Relaxed structures from a DFT study of N2 adsorbed on Co/Si-terminated CoSi(100) precovered with 9.4 SiCl per nm²

They can include metastable forms and reference structures, such as a clean host or a free molecule. Learned potentials proposed many of the starting structures, and made any amorphous part.

A slab (Cl11Co48N2Si59), relaxed in rev-vdW-DF2 with the first 48 atoms held:
120
Lattice="12.4992 0 0 -3.1248 9.3744 0 0 0 27.5" pbc="T T F"
Co 0 2.219 6
Co 6.25 2.219 6
Co 3.125 5.344 6
Co 9.374 5.344 6
Co 0 8.469 6
Co 6.25 8.469 6
Si 0.983 0 6.055
Si 7.232 0 6.055
Si 4.107 3.125 6.055
Si 10.357 3.125 6.055
Si 0.983 6.25 6.055
Si 7.232 6.25 6.055
Si 4.687 0.58 6.874
Si 10.937 0.58 6.874
Co 2.468 1.562 6.929
Co 8.718 1.562 6.929
Si 1.562 3.704 6.874
Si 7.812 3.704 6.874
Co -0.657 4.687 6.929
Co 5.593 4.687 6.929
Si -1.562 6.829 6.874
Si 4.687 6.829 6.874
Co 2.468 7.812 6.929
Co 8.718 7.812 6.929
Co 4.687 2.468 8.21
Co 10.937 2.468 8.21
Co 1.562 5.593 8.21
Co 7.812 5.593 8.21
Co -1.562 8.718 8.21
Co 4.687 8.718 8.21
Si 0.58 1.562 8.264
Si 6.829 1.562 8.264
Si 3.704 4.687 8.264
Si 9.954 4.687 8.264
Si 0.58 7.812 8.264
Si 6.829 7.812 8.264
Co 5.344 0 9.138
Co 11.594 0 9.138
Si 3.125 0.983 9.084
Si 9.374 0.983 9.084
Co 2.219 3.125 9.138
Co 8.469 3.125 9.138
Si 0 4.107 9.084
Si 6.25 4.107 9.084
Co -0.906 6.25 9.138
Co 5.344 6.25 9.138
Si 3.125 7.232 9.084
Si 9.374 7.232 9.084
Co 0.007 2.191 10.429
Co 6.237 2.226 10.427
Co 3.132 5.316 10.433
Co 9.38 5.348 10.42
Co -0.001 8.472 10.413
Co 6.23 8.471 10.405
Si 0.981 0 10.487
Si 7.224 0.015 10.478
Si 4.099 3.125 10.508
Si 10.361 3.129 10.495
Si 0.997 6.215 10.474
Si 7.236 6.242 10.495
Si 4.696 0.586 11.299
Si 10.944 0.58 11.291
Co 8.732 1.563 11.337
Si 1.547 3.64 11.327
Si 7.824 3.721 11.291
Co -0.646 4.675 11.329
Si -1.548 6.833 11.264
Si 4.689 6.819 11.295
Co 2.51 7.787 11.31
Co 2.469 1.534 11.389
Co 5.617 4.681 11.386
Co 8.738 7.817 11.363
Co 10.979 2.442 12.642
Si 0.635 7.815 12.574
Si 6.753 7.878 12.587
Si 6.81 1.621 12.673
Co 4.701 2.478 12.71
Si 3.721 4.671 12.717
Co 1.63 5.504 12.651
Co 7.844 5.594 12.658
Co -1.533 8.68 12.695
Co 4.662 8.74 12.656
Si 0.56 1.433 12.81
Si 9.996 4.749 12.772
Si 3.181 0.822 13.538
Si 9.388 0.862 13.499
Co 8.521 3.117 13.488
Si -0.009 4.048 13.508
Co -0.819 6.281 13.486
Si 3.153 7.109 13.522
Si 9.459 7.106 13.493
Co 2.253 9.294 13.541
Si 6.351 4.048 13.634
Co 5.37 6.263 13.571
Co 8.341 9.234 13.624
Co 2.179 2.904 13.69
Si 7.382 6.942 14.677
Si 1.053 6.19 14.81
Si 7.256 0.07 14.865
Si 4.105 3.071 14.887
Si 10.329 3.112 14.941
Si -0.911 8.051 14.917
Si 7.91 2.227 15.381
Si 4.845 5.171 15.393
Si 1.375 8.508 15.43
Si 11.491 1.165 15.491
Si 1.09 2.361 15.533
Cl 4.699 1.959 16.547
Cl 10.488 4.54 16.456
Cl 4.797 8.378 16.522
Cl 1.273 5.115 16.602
Cl 7.735 6.449 16.645
Cl -1.9 8.04 16.732
Cl 11.002 0.568 17.428
Cl 7.862 2.691 17.386
Cl 1.684 2.071 17.503
Cl 4.814 5.302 17.454
Cl 1.66 8.374 17.488
N 5.197 8.778 19.904
N 7.553 0.178 20.051

A slab (Cl11Co48N2Si59), relaxed in rev-vdW-DF2 with the first 48 atoms held:
120
Lattice="12.4992 0 0 -3.1248 9.3744 0 0 0 27.5" pbc="T T F"
Co 0 2.219 6
Co 6.25 2.219 6
Co 3.125 5.344 6
Co 9.374 5.344 6
Co 0 8.469 6
Co 6.25 8.469 6
Si 0.983 0 6.055
Si 7.232 0 6.055
Si 4.107 3.125 6.055
Si 10.357 3.125 6.055
Si 0.983 6.25 6.055
Si 7.232 6.25 6.055
Si 4.687 0.58 6.874
Si 10.937 0.58 6.874
Co 2.468 1.562 6.929
Co 8.718 1.562 6.929
Si 1.562 3.704 6.874
Si 7.812 3.704 6.874
Co -0.657 4.687 6.929
Co 5.593 4.687 6.929
Si -1.562 6.829 6.874
Si 4.687 6.829 6.874
Co 2.468 7.812 6.929
Co 8.718 7.812 6.929
Co 4.687 2.468 8.21
Co 10.937 2.468 8.21
Co 1.562 5.593 8.21
Co 7.812 5.593 8.21
Co -1.562 8.718 8.21
Co 4.687 8.718 8.21
Si 0.58 1.562 8.264
Si 6.829 1.562 8.264
Si 3.704 4.687 8.264
Si 9.954 4.687 8.264
Si 0.58 7.812 8.264
Si 6.829 7.812 8.264
Co 5.344 0 9.138
Co 11.594 0 9.138
Si 3.125 0.983 9.084
Si 9.374 0.983 9.084
Co 2.219 3.125 9.138
Co 8.469 3.125 9.138
Si 0 4.107 9.084
Si 6.25 4.107 9.084
Co -0.906 6.25 9.138
Co 5.344 6.25 9.138
Si 3.125 7.232 9.084
Si 9.374 7.232 9.084
Co 0.007 2.191 10.429
Co 6.237 2.226 10.427
Co 3.132 5.316 10.433
Co 9.38 5.348 10.42
Co -0.001 8.472 10.413
Co 6.23 8.471 10.405
Si 0.981 0 10.487
Si 7.224 0.015 10.478
Si 4.099 3.125 10.508
Si 10.361 3.129 10.495
Si 0.997 6.215 10.474
Si 7.236 6.242 10.495
Si 4.696 0.586 11.299
Si 10.944 0.58 11.291
Co 8.732 1.563 11.337
Si 1.547 3.641 11.327
Si 7.824 3.721 11.291
Co -0.646 4.675 11.329
Si -1.548 6.833 11.264
Si 4.689 6.82 11.295
Co 2.51 7.787 11.31
Co 2.469 1.534 11.389
Co 5.617 4.682 11.386
Co 8.738 7.816 11.363
Co 10.979 2.442 12.641
Si 0.635 7.816 12.574
Si 6.753 7.878 12.587
Si 6.81 1.621 12.673
Co 4.701 2.478 12.71
Si 3.721 4.671 12.717
Co 1.63 5.504 12.651
Co 7.845 5.594 12.658
Co -1.533 8.68 12.695
Co 4.661 8.74 12.657
Si 0.56 1.433 12.81
Si 9.996 4.749 12.772
Si 3.181 0.821 13.538
Si 9.388 0.862 13.499
Co 8.522 3.117 13.488
Si -0.01 4.048 13.508
Co -0.819 6.281 13.486
Si 3.153 7.109 13.523
Si 9.459 7.107 13.493
Co 2.253 9.294 13.541
Si 6.352 4.048 13.635
Co 5.37 6.264 13.571
Co 8.341 9.234 13.624
Co 2.179 2.904 13.69
Si 7.382 6.942 14.677
Si 1.053 6.19 14.81
Si 7.256 0.071 14.865
Si 4.105 3.071 14.887
Si 10.33 3.112 14.941
Si -0.912 8.051 14.917
Si 7.91 2.227 15.381
Si 4.845 5.171 15.393
Si 1.375 8.508 15.43
Si 11.491 1.164 15.492
Si 1.09 2.361 15.533
Cl 4.699 1.959 16.547
Cl 10.488 4.54 16.455
Cl 4.796 8.378 16.522
Cl 1.273 5.115 16.602
Cl 7.735 6.45 16.645
Cl -1.899 8.04 16.732
Cl 11.003 0.568 17.428
Cl 7.862 2.692 17.386
Cl 1.685 2.071 17.503
Cl 4.815 5.302 17.454
Cl 1.66 8.374 17.488
N 5.243 8.754 19.911
N 7.595 0.152 20.041

A slab (Cl11Co48N2Si59), relaxed in rev-vdW-DF2 with the first 48 atoms held:
120
Lattice="12.4992 0 0 -3.1248 9.3744 0 0 0 27.5" pbc="T T F"
Co 0 2.219 6
Co 6.25 2.219 6
Co 3.125 5.344 6
Co 9.374 5.344 6
Co 0 8.469 6
Co 6.25 8.469 6
Si 0.983 0 6.055
Si 7.232 0 6.055
Si 4.107 3.125 6.055
Si 10.357 3.125 6.055
Si 0.983 6.25 6.055
Si 7.232 6.25 6.055
Si 4.687 0.58 6.874
Si 10.937 0.58 6.874
Co 2.468 1.562 6.929
Co 8.718 1.562 6.929
Si 1.562 3.704 6.874
Si 7.812 3.704 6.874
Co -0.657 4.687 6.929
Co 5.593 4.687 6.929
Si -1.562 6.829 6.874
Si 4.687 6.829 6.874
Co 2.468 7.812 6.929
Co 8.718 7.812 6.929
Co 4.687 2.468 8.21
Co 10.937 2.468 8.21
Co 1.562 5.593 8.21
Co 7.812 5.593 8.21
Co -1.562 8.718 8.21
Co 4.687 8.718 8.21
Si 0.58 1.562 8.264
Si 6.829 1.562 8.264
Si 3.704 4.687 8.264
Si 9.954 4.687 8.264
Si 0.58 7.812 8.264
Si 6.829 7.812 8.264
Co 5.344 0 9.138
Co 11.594 0 9.138
Si 3.125 0.983 9.084
Si 9.374 0.983 9.084
Co 2.219 3.125 9.138
Co 8.469 3.125 9.138
Si 0 4.107 9.084
Si 6.25 4.107 9.084
Co -0.906 6.25 9.138
Co 5.344 6.25 9.138
Si 3.125 7.232 9.084
Si 9.374 7.232 9.084
Co 0.006 2.223 10.42
Co 6.257 2.191 10.433
Co 3.124 5.347 10.413
Co 9.355 5.346 10.405
Co 0.007 8.441 10.429
Co 6.237 8.475 10.427
Si 0.986 0.004 10.495
Si 7.224 0 10.508
Si 4.122 3.09 10.474
Si 10.361 3.117 10.495
Si 0.981 6.249 10.487
Si 7.224 6.265 10.478
Si 4.671 0.516 11.327
Si 10.949 0.596 11.291
Co 2.479 1.55 11.329
Si 1.577 3.708 11.263
Si 7.814 3.695 11.295
Co 5.635 4.662 11.31
Si -1.555 6.829 11.291
Si 4.696 6.835 11.299
Co 8.732 7.812 11.338
Co 8.742 1.557 11.386
Co -0.636 4.692 11.363
Co 2.469 7.784 11.388
Si 3.76 4.691 12.574
Si 9.878 4.754 12.588
Co -1.52 8.691 12.641
Si 6.846 1.547 12.716
Co 4.754 2.379 12.651
Co 10.969 2.468 12.658
Co 1.591 5.556 12.695
Co 7.786 5.616 12.658
Si 6.81 7.87 12.675
Co 4.701 8.727 12.709
Si 0.622 1.624 12.772
Si 0.56 7.684 12.809
Si 3.115 0.923 13.508
Co 2.305 3.156 13.485
Si 0.084 3.982 13.492
Si 6.277 3.985 13.523
Co 5.377 6.169 13.542
Si 3.181 7.071 13.538
Si 9.388 7.112 13.501
Co 8.521 9.366 13.489
Si 9.476 0.923 13.635
Co 8.494 3.14 13.571
Co -1.033 6.11 13.622
Co 2.18 9.154 13.688
Si 10.507 3.815 14.677
Si 4.177 3.065 14.81
Si 2.211 4.926 14.916
Si 7.255 6.319 14.868
Si 4.106 9.32 14.885
Si -2.169 9.365 14.941
Si 7.97 2.046 15.392
Si 4.497 5.383 15.43
Si 7.911 8.475 15.382
Si -1.005 7.418 15.488
Si 1.093 8.613 15.532
Cl 1.112 1.418 16.455
Cl 7.91 5.256 16.532
Cl 4.703 8.208 16.544
Cl 4.397 1.987 16.601
Cl 10.857 3.326 16.645
Cl 1.222 4.914 16.731
Cl -1.491 6.823 17.426
Cl 7.868 8.935 17.388
Cl 7.938 2.171 17.453
Cl 4.775 5.248 17.488
Cl 1.69 8.318 17.501
N 9.539 4.484 19.864
N 8.7 5.192 19.944

A slab (Cl11Co48N2Si59), relaxed in rev-vdW-DF2 with the first 48 atoms held:
120
Lattice="12.4992 0 0 -3.1248 9.3744 0 0 0 27.5" pbc="T T F"
Co 0 2.219 6
Co 6.25 2.219 6
Co 3.125 5.344 6
Co 9.374 5.344 6
Co 0 8.469 6
Co 6.25 8.469 6
Si 0.983 0 6.055
Si 7.232 0 6.055
Si 4.107 3.125 6.055
Si 10.357 3.125 6.055
Si 0.983 6.25 6.055
Si 7.232 6.25 6.055
Si 4.687 0.58 6.874
Si 10.937 0.58 6.874
Co 2.468 1.562 6.929
Co 8.718 1.562 6.929
Si 1.562 3.704 6.874
Si 7.812 3.704 6.874
Co -0.657 4.687 6.929
Co 5.593 4.687 6.929
Si -1.562 6.829 6.874
Si 4.687 6.829 6.874
Co 2.468 7.812 6.929
Co 8.718 7.812 6.929
Co 4.687 2.468 8.21
Co 10.937 2.468 8.21
Co 1.562 5.593 8.21
Co 7.812 5.593 8.21
Co -1.562 8.718 8.21
Co 4.687 8.718 8.21
Si 0.58 1.562 8.264
Si 6.829 1.562 8.264
Si 3.704 4.687 8.264
Si 9.954 4.687 8.264
Si 0.58 7.812 8.264
Si 6.829 7.812 8.264
Co 5.344 0 9.138
Co 11.594 0 9.138
Si 3.125 0.983 9.084
Si 9.374 0.983 9.084
Co 2.219 3.125 9.138
Co 8.469 3.125 9.138
Si 0 4.107 9.084
Si 6.25 4.107 9.084
Co -0.906 6.25 9.138
Co 5.344 6.25 9.138
Si 3.125 7.232 9.084
Si 9.374 7.232 9.084
Co 0.006 2.223 10.42
Co 6.257 2.191 10.433
Co 3.124 5.347 10.413
Co 9.355 5.346 10.405
Co 0.007 8.441 10.429
Co 6.237 8.475 10.427
Si 0.986 0.004 10.495
Si 7.224 0 10.508
Si 4.122 3.09 10.474
Si 10.361 3.117 10.495
Si 0.981 6.249 10.487
Si 7.224 6.265 10.478
Si 4.672 0.516 11.327
Si 10.949 0.596 11.291
Co 2.479 1.55 11.329
Si 1.577 3.708 11.263
Si 7.814 3.695 11.295
Co 5.635 4.662 11.311
Si -1.555 6.829 11.291
Si 4.696 6.835 11.299
Co 8.732 7.812 11.338
Co 8.742 1.557 11.386
Co -0.636 4.692 11.363
Co 2.469 7.784 11.388
Si 3.76 4.691 12.574
Si 9.878 4.754 12.588
Co -1.52 8.691 12.641
Si 6.846 1.547 12.716
Co 4.755 2.379 12.651
Co 10.969 2.469 12.658
Co 1.591 5.556 12.695
Co 7.786 5.616 12.658
Si 6.81 7.87 12.675
Co 4.702 8.727 12.709
Si 0.622 1.624 12.772
Si 0.56 7.684 12.809
Si 3.115 0.923 13.508
Co 2.305 3.156 13.485
Si 0.084 3.982 13.492
Si 6.277 3.985 13.523
Co 5.377 6.169 13.542
Si 3.181 7.071 13.538
Si 9.388 7.112 13.501
Co 8.521 9.366 13.489
Si 9.476 0.923 13.635
Co 8.494 3.14 13.571
Co -1.033 6.11 13.623
Co 2.18 9.154 13.688
Si 10.507 3.815 14.677
Si 4.177 3.065 14.81
Si 2.211 4.926 14.916
Si 7.256 6.319 14.868
Si 4.106 9.32 14.885
Si -2.169 9.364 14.941
Si 7.969 2.046 15.392
Si 4.497 5.382 15.43
Si 7.911 8.475 15.382
Si -1.004 7.418 15.489
Si 1.094 8.613 15.533
Cl 1.112 1.418 16.455
Cl 7.91 5.257 16.534
Cl 4.703 8.208 16.544
Cl 4.396 1.986 16.601
Cl 10.857 3.326 16.645
Cl 1.222 4.913 16.731
Cl -1.491 6.824 17.426
Cl 7.868 8.935 17.388
Cl 7.939 2.171 17.453
Cl 4.774 5.248 17.488
Cl 1.69 8.318 17.502
N 9.572 4.467 19.87
N 8.755 5.2 19.956
